Relaxed point defects in CuGeAsTe (R3m)

Each is one defect in a periodic cell, named by the atoms that it adds and removes. Nearby atoms may have rearranged, and its site needn't be the most stable one. Unless it was free, the lattice is the bulk crystal's, which may come from another functional.

One interstitial Pd atom (As16Cu16Ge16PdTe16), relaxed in r2SCAN+rVV10 with the lattice free:
65
Lattice="-8.2348 -4.5976 -6.6691 0.1358 -9.4304 6.669 -8.343 4.8168 6.646" pbc="T T T"
As -8.107 -4.674 -4.271
Ge -8.242 -2.287 -3.345
Ge -9.938 -5.949 -3.152
Pd -11.768 -4.892 -2.083
Te -12.35 -2.246 -0.818
Te -8.053 -9.464 -0.742
Te -5.951 -5.823 -0.742
Te -8.219 -2.302 -0.745
Te -4.038 -2.343 -0.709
Te -9.901 -5.97 -0.491
Cu -12.231 -6.845 -0.053
Cu -10.308 -3.514 -0.053
Cu -10.204 -10.477 0.027
Cu -6.149 -3.454 0.027
Cu -14.446 -3.346 0.015
Cu -4.094 0.029 0.026
Cu -12.362 0.127 0.02
Cu -8.282 0.087 -0.027
Cu -16.529 0.192 0.029
Cu -7.794 -7.186 0.17
As -12.319 -6.894 2.312
As -14.386 -3.381 2.348
As -10.31 -3.414 2.312
As -8.403 0.126 2.313
As -4.358 0.182 2.349
As -6.022 -10.561 2.413
As -10.211 -10.493 2.361
As -3.986 -7.034 2.413
As -1.891 -3.574 2.398
As -6.139 -3.44 2.361
As -12.395 0.143 2.36
As -8.078 -7.023 2.459
Ge -6.34 -1.038 3.224
Ge -10.232 -8.128 3.268
Ge -14.382 -8.017 3.302
Ge -4.026 -4.651 3.324
Ge -12.329 -4.568 3.303
Ge -8.197 -4.605 3.268
Ge -16.427 -4.54 3.306
Ge -10.369 -1.066 3.303
Ge -14.402 -1.034 3.306
Ge -12.433 2.504 3.331
Ge -6.023 -8.209 3.387
Te -14.296 -8.141 5.908
Te -10.183 -8.141 5.869
Te -4.001 -4.663 5.924
Te -12.29 -4.591 5.907
Te -8.162 -4.641 5.869
Te -10.218 -1.079 5.908
Te -6.116 -1.113 5.851
Te -8.257 2.433 5.893
Te -1.876 -8.264 5.96
Te -6.027 -8.207 5.976
Cu -6.103 -5.803 6.642
Cu -14.324 -5.784 6.722
Cu -10.237 -5.776 6.682
Cu -8.177 -2.29 6.689
Cu -12.274 -2.232 6.722
Cu -10.317 1.287 6.698
As -10.257 -5.764 9.023
As -6.197 -5.718 8.982
As -8.207 -2.269 9.029
Ge -4.157 -6.923 9.893
Ge -8.209 -6.947 9.959
Ge -10.271 -3.417 10
